Relaxed structures from a DFT study of an N dangling bond (backed by three Ga) near the interface of SiO2 on the polar faces of Al0.25Ga0.75N

They can include metastable forms and reference structures, such as a clean host or a free molecule. Learned potentials proposed many of the starting structures, and made any amorphous part.

A periodic cell (Al20Ga59H5N75O73Si33, charge -1), relaxed in r2SCAN:
265
Lattice="11.4786 0 0 -0.4415 11.4701 0 0.8757 -0.6175 24.9292" pbc="T T T"
N 8.497 7.167 0.5
N 2.303 8.833 0.457
N 4.628 11.066 0.588
N 9.417 4.149 0.691
N 3.299 5.714 0.745
N 0.171 6.441 0.728
N 5.424 7.926 0.7
N 6.243 4.884 0.774
N 7.779 10.331 0.835
N 1.877 0.405 0.88
N 10.37 1.135 0.946
N 1.04 3.389 0.864
N 10.755 9.561 0.858
N 7.225 1.928 0.986
N 4.139 2.696 0.969
Ga 10.292 7.706 1.236
Ga 4.109 9.309 1.216
Ga 6.811 0.162 1.321
Ga 3.756 0.849 1.308
Ga 8.033 5.386 1.256
Ga 1.931 7.029 1.282
Ga 7.221 8.527 1.305
Al 1.054 10.059 1.293
Ga 8.961 2.377 1.409
Ga 2.796 3.965 1.439
Ga 11.153 4.688 1.35
Al 5.032 6.163 1.388
Al 9.476 10.86 1.438
Al 0.587 1.651 1.467
Ga 5.944 3.135 1.525
N 10.28 7.72 3.222
N 4.108 9.225 3.229
N 1.106 9.981 3.213
N 6.775 0.063 3.323
N 3.73 0.854 3.294
N 0.636 1.642 3.334
N 11.179 4.695 3.3
N 8.042 5.446 3.257
N 5.01 6.224 3.294
N 1.979 7.015 3.273
N 7.167 8.481 3.262
N 9.448 10.794 3.318
N 9.011 2.414 3.394
N 2.807 3.999 3.377
N 5.89 3.225 3.465
Ga 1.959 0.329 3.878
Ga 10.332 1.125 3.937
Ga 7.217 1.873 3.911
Ga 9.4 4.21 3.936
Al 6.322 4.979 3.931
Al 3.269 5.748 3.914
Ga 0.17 6.483 3.877
Ga 8.518 7.219 3.891
Al 5.429 7.993 3.865
Al 2.39 8.761 3.887
Ga 10.783 9.503 3.863
Ga 7.66 10.274 3.915
Ga 4.583 11.021 3.916
Ga 4.124 2.655 3.955
Ga 1.033 3.436 3.952
N 1.943 0.34 5.832
N 6.333 4.985 5.835
N 3.238 5.759 5.824
N 5.42 8.032 5.786
N 2.41 8.74 5.822
N 10.781 9.512 5.82
N 10.329 1.108 5.882
N 7.197 1.84 5.893
N 4.112 2.649 5.905
N 0.998 3.446 5.89
N 9.449 4.223 5.893
N 0.193 6.453 5.862
N 8.53 7.25 5.855
N 7.632 10.307 5.887
N 4.599 11.009 5.898
Ga 8.98 2.398 6.441
Al 1.932 6.985 6.425
Ga 9.437 10.78 6.449
Al 6.772 0.094 6.469
Ga 3.704 0.84 6.48
Ga 0.622 1.623 6.474
Ga 5.908 3.184 6.471
Ga 2.785 3.96 6.458
Al 11.188 4.699 6.459
Ga 8.087 5.468 6.521
Ga 5.017 6.252 6.504
Ga 10.309 7.744 6.458
Ga 7.182 8.509 6.495
Al 4.148 9.259 6.453
Ga 1.062 10.033 6.453
N 11.191 4.67 8.349
N 1.934 6.963 8.334
N 6.767 0.109 8.38
N 3.677 0.886 8.445
N 0.657 1.58 8.425
N 8.983 2.387 8.375
N 5.872 3.23 8.443
N 2.815 3.922 8.4
N 10.283 7.772 8.413
N 4.185 9.232 8.374
N 1.073 10.096 8.428
N 9.446 10.768 8.395
N 8.042 5.448 8.482
N 5.065 6.249 8.508
N 7.139 8.482 8.471
Al 4.125 2.678 8.936
Ga 0.122 6.465 8.944
Ga 2.387 8.763 8.917
Al 1.962 0.371 9.048
Ga 10.314 1.107 8.968
Ga 7.213 1.912 9.015
Ga 1.038 3.393 9.039
Ga 9.421 4.165 9.017
Ga 3.281 5.686 9.033
Ga 7.662 10.284 8.997
Ga 4.569 11.045 9.021
Al 6.325 4.951 9.13
Ga 8.521 7.243 9.107
Ga 10.785 9.537 9.072
Al 5.429 8.009 9.153
N 4.091 2.729 10.779
N 10.306 1.123 10.879
N 9.439 4.104 10.934
N 0.158 6.491 10.874
N 2.366 8.689 10.858
N 7.696 10.291 10.922
N 1.993 0.39 11.004
N 7.26 1.916 10.975
N 0.998 3.31 10.99
N 3.208 5.722 11.026
N 4.538 11.023 11.02
N 6.32 4.932 11.099
N 8.542 7.245 11.053
N 10.833 9.578 11.079
Al 1.881 6.955 11.181
N 5.348 8.08 11.153
Ga 6.798 0.115 11.521
Ga 3.806 1 11.495
Ga 11.204 4.674 11.521
Ga 9.438 10.833 11.518
Al 0.554 1.541 11.564
Al 9.024 2.37 11.557
Ga 5.825 3.082 11.574
Ga 1.182 10.052 11.573
Ga 2.755 3.891 11.656
Ga 8.166 5.407 11.659
Ga 10.336 7.742 11.746
Ga 7.223 8.541 11.689
Al 3.948 9.337 11.658
Ga 4.98 6.215 11.8
O 5.076 1.979 13.034
O 2.674 9.753 13.111
O 11.715 0.958 13.185
H 2.804 3.78 13.175
O 6.947 -0.062 13.295
O 9.308 2.131 13.253
O 11.391 5.132 13.266
H 10.545 7.857 13.26
O 8.693 5.255 13.38
O 7.526 8.915 13.462
O 4.991 6.034 13.631
O 9.089 11.036 13.758
Si 10.295 1.08 13.962
Si 7.505 10.411 14.045
Si 10.083 5.235 14.188
Si 5.207 2.273 14.641
O 3.275 7.698 14.615
Si 3.002 9.281 14.679
O 6.383 3.415 14.768
O 4.391 10.049 14.912
Si 4.139 6.359 14.959
O 3.733 2.717 15.147
O 10.15 4.003 15.228
O 2.993 5.233 15.24
O 10.096 6.551 15.174
O 10.626 1.459 15.499
O 5.613 1.02 15.568
O 6.918 10.474 15.566
O 1.152 3.238 15.68
Si 2.687 3.75 15.818
O 1.882 9.541 15.817
O 7.749 5.59 15.889
Si 5.374 10.918 15.859
Si 11.065 2.954 16.012
Si 7.12 4.075 16.064
O 5.038 6.588 16.331
Si 8.945 6.667 16.285
O 8.63 8.264 16.515
O 10.913 9.654 16.643
O 8.132 3.008 16.738
O 5.918 4.272 17.139
Si 0.96 9.384 17.162
Si 9.465 9.391 17.35
O 4.882 10.564 17.348
O 2.971 3.787 17.387
O 10.622 3.064 17.579
O 8.606 10.745 17.624
Si 5.579 5.768 17.662
O 9.462 6.176 17.741
O 1.058 7.92 17.899
Si 9.064 2.967 18.077
O 1.434 10.521 18.235
O 6.911 6.284 18.482
Si 3.121 4.609 18.749
O 4.378 5.639 18.724
O 9.864 8.905 18.846
Si 5.362 -0.459 18.904
O 8.879 1.587 18.872
Si 8.421 5.782 18.923
Si 8.465 0.037 18.959
O 1.816 5.539 18.97
O 4.471 0.888 19.098
O 8.568 4.168 19.061
O 6.89 -0.061 19.16
Si 1.366 7.064 19.274
Si 1.678 -0.379 19.758
O 3.385 3.429 19.805
O 4.442 9.721 19.779
O 2.077 1.177 19.933
O 2.588 7.823 20.002
Si 3.564 1.845 20.069
Si 9.944 9.833 20.188
O 11.182 10.86 20.168
O 8.891 6.503 20.281
O 11.559 6.883 20.261
O 8.647 10.775 20.263
Si 3.265 9.107 20.723
O 2.147 10.275 20.811
Si 10.176 7.116 21.066
O 10.043 8.712 21.323
O 4.298 1.861 21.495
O 5.734 -0.3 22.081
O 3.64 8.637 22.232
Si 5.22 1.129 22.586
O 10.092 6.441 22.557
O 1.567 7.301 23.249
O 6.134 8.639 23.186
O 6.429 1.896 23.316
O 10.268 1.939 23.317
O 5.386 4.167 23.291
O 11.479 4.307 23.293
O 8.783 4.094 23.402
O 2.777 4.686 23.36
O 7.402 6.261 23.401
O 1.543 0.862 23.51
O 4.686 6.595 23.548
Ga 6.044 10.394 23.532
O 7.79 10.871 23.481
O 8.765 8.316 23.576
Si 2.713 8.369 23.561
O 10.36 10.341 23.628
O 4.117 0.657 23.748
Ga 1.216 5.562 23.706
Si 8.958 6.729 23.689
O 2.022 9.854 23.672
Si 10.222 3.457 23.804
Ga 7.047 3.607 23.78
Ga 11.268 0.596 23.902
Si 4.229 5.057 23.873
Si 6.154 7.232 23.851
Si 8.878 9.852 23.992
Si 2.712 -0.064 24.051
H 1.946 2.756 24.768
H 11.572 9.043 24.766
H 5.116 2.118 24.885

A periodic cell (Al20Ga59H5N75O73Si33, net moment 1 μB), relaxed in r2SCAN:
265
Lattice="11.4786 0 0 -0.4415 11.4701 0 0.8757 -0.6175 24.9292" pbc="T T T"
N 2.296 8.83 0.449
N 8.493 7.168 0.488
N 4.613 11.052 0.587
N 9.405 4.152 0.681
N 6.24 4.887 0.748
N 3.295 5.711 0.724
N 0.161 6.44 0.707
N 5.421 7.926 0.689
N 1.029 3.387 0.849
N 10.754 9.557 0.847
N 1.878 0.405 0.867
N 10.377 1.122 0.927
N 7.793 10.306 0.853
N 4.122 2.69 0.951
N 7.224 1.894 1.064
Ga 10.291 7.706 1.233
Ga 4.09 9.29 1.218
Ga 6.788 0.056 1.323
Ga 3.742 0.841 1.311
Ga 11.154 4.696 1.341
Ga 8.03 5.398 1.254
Ga 1.921 7.026 1.27
Ga 7.221 8.501 1.312
Al 1.051 10.057 1.284
Ga 9.038 2.393 1.402
Ga 2.779 3.97 1.427
Al 5.019 6.17 1.378
Al 9.487 10.847 1.445
Al 0.596 1.647 1.458
Ga 5.883 3.182 1.512
N 8.034 5.447 3.245
N 10.275 7.718 3.214
N 4.106 9.223 3.223
N 1.102 9.98 3.203
N 6.773 0.078 3.298
N 3.725 0.852 3.286
N 0.628 1.642 3.322
N 11.17 4.689 3.287
N 5.007 6.218 3.28
N 1.973 7.011 3.259
N 7.16 8.479 3.262
N 9.448 10.792 3.316
N 8.983 2.405 3.358
N 5.899 3.211 3.43
N 2.805 3.996 3.362
Ga 1.95 0.324 3.88
Ga 10.329 1.119 3.936
Ga 1.029 3.433 3.95
Ga 9.393 4.213 3.929
Al 6.319 4.981 3.928
Al 3.262 5.747 3.91
Ga 0.165 6.48 3.877
Ga 8.517 7.22 3.897
Al 5.424 7.987 3.869
Al 2.383 8.758 3.885
Ga 10.784 9.497 3.867
Ga 7.663 10.27 3.917
Ga 4.572 11.018 3.917
Ga 7.208 1.869 3.958
Ga 4.113 2.65 3.953
N 1.939 0.339 5.827
N 6.327 4.976 5.823
N 3.234 5.757 5.814
N 5.416 8.027 5.782
N 2.406 8.739 5.813
N 10.777 9.512 5.816
N 10.321 1.112 5.87
N 7.192 1.838 5.899
N 4.113 2.649 5.891
N 0.995 3.444 5.881
N 9.443 4.215 5.876
N 0.188 6.451 5.853
N 8.526 7.246 5.851
N 7.625 10.309 5.876
N 4.6 11.008 5.886
Al 1.929 6.984 6.425
Al 6.767 0.088 6.484
Ga 3.7 0.839 6.482
Ga 0.619 1.623 6.477
Ga 8.981 2.397 6.457
Ga 5.9 3.186 6.488
Ga 2.781 3.96 6.46
Al 11.185 4.698 6.458
Ga 8.082 5.464 6.522
Ga 5.011 6.248 6.508
Ga 10.306 7.743 6.463
Ga 7.177 8.506 6.5
Al 4.143 9.255 6.455
Ga 1.059 10.031 6.46
Ga 9.433 10.779 6.452
N 11.187 4.669 8.343
N 1.932 6.962 8.327
N 6.764 0.108 8.382
N 3.675 0.886 8.438
N 0.653 1.578 8.421
N 8.98 2.385 8.378
N 5.868 3.228 8.445
N 2.813 3.92 8.396
N 10.281 7.772 8.412
N 4.181 9.232 8.371
N 1.071 10.095 8.427
N 9.442 10.768 8.39
N 8.039 5.445 8.475
N 5.063 6.247 8.504
N 7.137 8.482 8.467
Al 4.12 2.677 8.945
Ga 0.122 6.465 8.948
Ga 2.384 8.759 8.924
Ga 10.312 1.103 8.978
Ga 7.211 1.909 9.027
Ga 1.035 3.392 9.042
Ga 9.42 4.166 9.023
Ga 3.276 5.686 9.038
Ga 7.662 10.283 9.007
Ga 4.565 11.043 9.031
Al 1.96 0.37 9.053
Al 6.323 4.951 9.137
Ga 8.519 7.242 9.11
Ga 10.782 9.538 9.08
Al 5.425 8.009 9.157
N 4.089 2.728 10.782
N 10.304 1.12 10.883
N 9.437 4.103 10.935
N 0.157 6.49 10.872
N 2.365 8.687 10.863
N 7.697 10.291 10.926
N 1.995 0.391 11.004
N 7.258 1.915 10.979
N 0.997 3.309 10.988
N 3.206 5.722 11.026
N 4.536 11.024 11.022
N 6.319 4.932 11.1
N 8.54 7.245 11.052
N 10.831 9.579 11.082
Al 1.878 6.954 11.198
N 5.347 8.08 11.151
Ga 6.798 0.114 11.528
Ga 3.808 1.002 11.511
Ga 11.202 4.673 11.525
Ga 9.437 10.832 11.542
Al 0.554 1.54 11.567
Al 9.024 2.369 11.563
Ga 5.823 3.082 11.583
Ga 1.182 10.053 11.581
Ga 2.752 3.891 11.661
Ga 8.165 5.408 11.665
Ga 10.335 7.741 11.749
Ga 7.222 8.54 11.693
Al 3.947 9.337 11.665
Ga 4.979 6.215 11.805
O 5.074 1.974 13.036
O 2.679 9.759 13.113
O 11.717 0.953 13.185
H 2.801 3.78 13.18
O 6.949 -0.065 13.299
O 9.311 2.13 13.256
O 11.398 5.137 13.265
H 10.543 7.856 13.263
O 8.701 5.258 13.381
O 7.53 8.912 13.463
O 4.99 6.029 13.631
O 9.092 11.034 13.747
Si 10.3 1.08 13.966
Si 7.506 10.407 14.049
Si 10.091 5.236 14.191
Si 5.209 2.272 14.646
O 3.274 7.697 14.604
Si 3.01 9.281 14.682
O 6.389 3.413 14.765
O 4.404 10.04 14.913
Si 4.14 6.36 14.961
O 3.737 2.72 15.148
O 10.157 3.999 15.224
O 10.106 6.55 15.177
O 2.996 5.234 15.251
O 10.629 1.456 15.502
O 5.615 1.018 15.568
O 6.927 10.476 15.571
O 1.157 3.235 15.685
Si 2.691 3.749 15.826
O 1.898 9.546 15.826
O 7.758 5.592 15.89
Si 5.379 10.917 15.861
Si 11.07 2.953 16.015
Si 7.125 4.077 16.061
O 5.043 6.598 16.329
Si 8.954 6.67 16.287
O 8.645 8.269 16.517
O 10.929 9.659 16.649
O 8.133 3.01 16.74
O 5.92 4.279 17.133
Si 0.976 9.393 17.169
O 2.975 3.778 17.396
Si 9.48 9.395 17.351
O 4.884 10.567 17.351
O 10.624 3.064 17.581
O 8.622 10.748 17.631
Si 5.585 5.775 17.657
O 9.468 6.181 17.745
O 1.076 7.932 17.912
Si 9.066 2.97 18.078
O 1.447 10.533 18.244
O 6.916 6.288 18.483
Si 3.131 4.611 18.749
O 4.383 5.646 18.719
O 9.881 8.91 18.85
Si 5.373 -0.456 18.905
O 8.88 1.592 18.879
Si 8.425 5.785 18.922
Si 8.476 0.04 18.961
O 1.824 5.538 18.975
O 4.49 0.895 19.113
O 8.572 4.171 19.065
O 6.902 -0.071 19.165
Si 1.379 7.063 19.277
Si 1.691 -0.369 19.767
O 3.403 3.439 19.817
O 4.449 9.729 19.79
O 2.102 1.183 19.965
O 2.6 7.815 20.022
Si 3.588 1.857 20.079
Si 9.958 9.841 20.188
O 11.193 10.872 20.182
O 8.896 6.504 20.286
O 11.57 6.883 20.267
O 8.659 10.782 20.271
Si 3.27 9.109 20.722
O 2.15 10.273 20.822
Si 10.183 7.124 21.056
O 10.051 8.718 21.326
O 4.34 1.887 21.505
O 5.803 -0.261 22.073
O 3.65 8.662 22.244
Si 5.249 1.146 22.593
O 10.101 6.455 22.562
O 5.368 4.182 23.239
O 1.563 7.301 23.236
O 6.154 8.641 23.165
O 11.483 4.279 23.282
O 2.764 4.691 23.345
O 6.433 1.917 23.391
O 10.217 1.914 23.371
O 8.782 4.096 23.381
O 7.401 6.255 23.396
O 1.553 0.87 23.495
O 4.683 6.604 23.54
Ga 6.023 10.382 23.527
O 8.203 -0.55 23.627
O 8.738 8.33 23.567
Si 2.703 8.372 23.55
O 10.34 10.343 23.613
O 4.135 0.626 23.731
Ga 7.03 3.677 23.732
Ga 1.2 5.564 23.68
Si 8.957 6.742 23.676
O 1.997 9.85 23.675
Si 10.213 3.455 23.79
Si 4.215 5.067 23.848
Si 6.153 7.235 23.838
Ga 11.284 0.585 23.873
Si 2.717 -0.069 24.034
Si 8.87 9.854 24.011
H 1.933 2.758 24.752
H 11.574 9.035 24.755
H 5.103 2.113 24.867

A periodic cell (Al20Ga59H5N75O73Si33, charge +1), relaxed in r2SCAN:
265
Lattice="11.4786 0 0 -0.4415 11.4701 0 0.8757 -0.6175 24.9292" pbc="T T T"
N 2.304 8.827 0.449
N 8.499 7.163 0.49
N 4.623 11.051 0.595
N 9.41 4.147 0.691
N 3.302 5.706 0.724
N 0.167 6.436 0.706
N 5.425 7.921 0.691
N 6.245 4.881 0.759
N 10.761 9.551 0.848
N 1.884 0.401 0.871
N 10.38 1.12 0.933
N 1.038 3.384 0.85
N 7.795 10.305 0.859
N 4.134 2.685 0.961
N 7.23 1.889 1.086
Ga 10.297 7.7 1.23
Ga 4.096 9.286 1.218
Ga 6.799 0.066 1.314
Ga 3.746 0.837 1.31
Ga 11.163 4.692 1.339
Ga 8.037 5.397 1.254
Ga 1.926 7.023 1.267
Ga 7.224 8.496 1.308
Al 1.058 10.052 1.281
Ga 9.03 2.383 1.385
Ga 2.788 3.967 1.428
Al 5.022 6.167 1.382
Al 9.496 10.841 1.438
Al 0.603 1.646 1.455
Ga 5.902 3.165 1.513
N 8.039 5.446 3.248
N 10.279 7.715 3.214
N 4.109 9.222 3.224
N 1.106 9.978 3.203
N 6.779 0.08 3.317
N 3.727 0.851 3.289
N 0.631 1.639 3.322
N 11.174 4.687 3.288
N 5.009 6.218 3.283
N 1.977 7.009 3.258
N 7.164 8.477 3.261
N 9.453 10.788 3.315
N 8.985 2.399 3.368
N 5.903 3.211 3.445
N 2.807 3.994 3.364
Ga 1.952 0.32 3.879
Ga 10.341 1.108 3.93
Ga 1.033 3.432 3.948
Ga 9.399 4.218 3.922
Al 6.322 4.988 3.928
Al 3.265 5.746 3.911
Ga 0.171 6.48 3.874
Ga 8.523 7.22 3.896
Al 5.426 7.987 3.869
Al 2.386 8.755 3.885
Ga 10.793 9.491 3.864
Ga 7.674 10.26 3.912
Ga 4.568 11.013 3.917
Ga 7.209 1.869 3.964
Ga 4.11 2.649 3.951
N 1.94 0.34 5.827
N 6.328 4.975 5.825
N 3.235 5.758 5.815
N 5.417 8.027 5.783
N 2.407 8.74 5.813
N 10.779 9.513 5.815
N 10.32 1.113 5.868
N 7.195 1.84 5.906
N 4.117 2.65 5.892
N 0.998 3.444 5.881
N 9.445 4.211 5.875
N 0.189 6.452 5.852
N 8.528 7.246 5.852
N 7.627 10.309 5.875
N 4.602 11.009 5.887
Al 1.931 6.985 6.425
Ga 9.436 10.777 6.45
Al 6.767 0.086 6.486
Ga 3.701 0.84 6.483
Ga 0.624 1.624 6.476
Ga 8.983 2.397 6.462
Ga 5.9 3.188 6.493
Ga 2.783 3.963 6.459
Al 11.191 4.699 6.453
Ga 8.084 5.465 6.519
Ga 5.01 6.25 6.509
Ga 10.309 7.743 6.462
Ga 7.177 8.503 6.499
Al 4.143 9.254 6.457
Ga 1.061 10.031 6.462
N 11.185 4.671 8.341
N 1.932 6.964 8.327
N 6.765 0.108 8.383
N 3.676 0.888 8.438
N 0.652 1.578 8.421
N 8.98 2.385 8.381
N 5.868 3.228 8.447
N 2.813 3.921 8.396
N 10.282 7.775 8.413
N 4.181 9.234 8.371
N 1.07 10.096 8.429
N 9.443 10.769 8.39
N 8.039 5.446 8.473
N 5.062 6.249 8.504
N 7.138 8.484 8.467
Al 4.12 2.677 8.946
Ga 0.125 6.468 8.944
Ga 2.384 8.762 8.93
Ga 10.313 1.103 8.983
Ga 7.209 1.909 9.031
Ga 1.035 3.393 9.037
Ga 9.42 4.168 9.022
Ga 3.276 5.688 9.037
Ga 7.662 10.284 9.011
Ga 4.563 11.044 9.037
Al 1.962 0.37 9.059
Al 6.321 4.952 9.138
Ga 8.52 7.243 9.104
Ga 10.786 9.54 9.085
Al 5.423 8.011 9.159
N 4.087 2.732 10.784
N 10.302 1.119 10.885
N 9.436 4.105 10.932
N 0.155 6.495 10.871
N 2.364 8.689 10.866
N 7.698 10.293 10.927
N 1.997 0.395 11.007
N 7.257 1.917 10.98
N 0.992 3.312 10.986
N 3.203 5.723 11.025
N 4.535 11.027 11.023
N 6.317 4.933 11.098
N 8.537 7.247 11.05
N 10.833 9.583 11.093
Al 1.879 6.958 11.204
N 5.346 8.082 11.151
Ga 6.795 0.115 11.53
Ga 3.811 1.007 11.531
Ga 11.199 4.676 11.524
Al 0.554 1.54 11.57
Al 9.022 2.37 11.566
Ga 5.822 3.084 11.587
Ga 2.751 3.895 11.65
Ga 1.191 10.06 11.604
Ga 9.433 10.836 11.565
Ga 8.156 5.406 11.663
Ga 10.331 7.742 11.732
Ga 7.216 8.544 11.696
Al 3.946 9.341 11.668
Ga 4.977 6.217 11.809
O 5.063 1.966 13.03
O 2.661 9.775 13.111
O 11.715 0.949 13.184
H 2.778 3.774 13.174
O 6.949 -0.061 13.299
O 9.317 2.137 13.256
O 11.39 5.148 13.26
H 10.513 7.851 13.26
O 8.696 5.242 13.374
O 7.534 8.917 13.461
O 4.989 6.025 13.63
O 9.091 11.039 13.74
Si 10.3 1.085 13.97
Si 7.503 10.411 14.054
Si 10.086 5.235 14.191
Si 5.2 2.271 14.644
O 3.267 7.7 14.574
Si 3.002 9.284 14.681
O 6.383 3.409 14.753
O 4.401 10.038 14.899
Si 4.13 6.364 14.955
O 3.727 2.727 15.133
O 10.159 4.007 15.228
O 2.985 5.237 15.236
O 10.091 6.562 15.157
O 10.627 1.462 15.503
O 5.601 1.016 15.563
O 6.919 10.478 15.571
O 1.152 3.24 15.686
Si 2.686 3.755 15.824
O 1.899 9.543 15.83
O 7.749 5.598 15.87
Si 5.368 10.915 15.859
Si 11.068 2.957 16.023
Si 7.116 4.082 16.05
O 5.026 6.607 16.324
Si 8.94 6.677 16.279
O 8.64 8.276 16.509
O 10.93 9.656 16.646
O 8.128 3.02 16.73
O 5.909 4.289 17.116
Si 0.974 9.391 17.174
Si 9.479 9.398 17.349
O 4.866 10.563 17.345
O 2.978 3.786 17.391
O 10.615 3.069 17.584
Si 5.576 5.783 17.65
O 8.624 10.753 17.624
O 9.46 6.181 17.731
O 1.076 7.928 17.912
Si 9.054 2.974 18.074
O 1.441 10.53 18.251
O 6.911 6.295 18.468
Si 3.13 4.613 18.75
O 4.381 5.648 18.719
O 9.878 8.912 18.848
Si 5.366 -0.459 18.9
O 8.865 1.596 18.872
Si 8.417 5.789 18.913
Si 8.471 0.041 18.953
O 1.822 5.536 18.979
O 4.487 0.894 19.114
O 8.56 4.176 19.059
O 6.897 -0.079 19.151
Si 1.378 7.063 19.278
Si 1.687 -0.371 19.773
O 3.402 3.437 19.814
O 4.447 9.73 19.792
O 2.1 1.181 19.972
O 2.598 7.814 20.026
Si 3.584 1.856 20.077
Si 9.951 9.842 20.186
O 11.191 10.869 20.193
O 8.892 6.505 20.277
O 11.568 6.889 20.267
O 8.655 10.788 20.266
Si 3.268 9.109 20.721
O 2.149 10.273 20.83
Si 10.177 7.126 21.049
O 10.034 8.719 21.327
O 4.338 1.887 21.507
O 5.819 -0.253 22.077
O 3.653 8.665 22.246
Si 5.244 1.146 22.592
O 10.1 6.451 22.556
O 5.376 4.182 23.235
O 1.567 7.298 23.239
O 6.154 8.639 23.173
O 11.487 4.271 23.29
O 2.767 4.681 23.35
O 6.421 1.93 23.403
O 10.213 1.906 23.382
O 8.789 4.1 23.395
O 7.403 6.247 23.4
O 1.557 0.87 23.507
O 4.688 6.598 23.538
Si 2.707 8.37 23.547
Ga 6.033 10.381 23.524
O 8.215 -0.554 23.627
O 8.736 8.322 23.579
O 10.352 10.333 23.63
O 4.14 0.619 23.735
Ga 7.038 3.688 23.738
Ga 1.205 5.56 23.675
Si 8.961 6.733 23.674
O 1.996 9.845 23.684
Si 10.218 3.449 23.796
Si 4.218 5.062 23.849
Si 6.156 7.23 23.839
Ga 11.288 0.58 23.867
Si 2.721 -0.074 24.036
Si 8.878 9.846 24.013
H 1.944 2.757 24.753
H 11.584 9.027 24.756
H 5.124 2.108 24.876
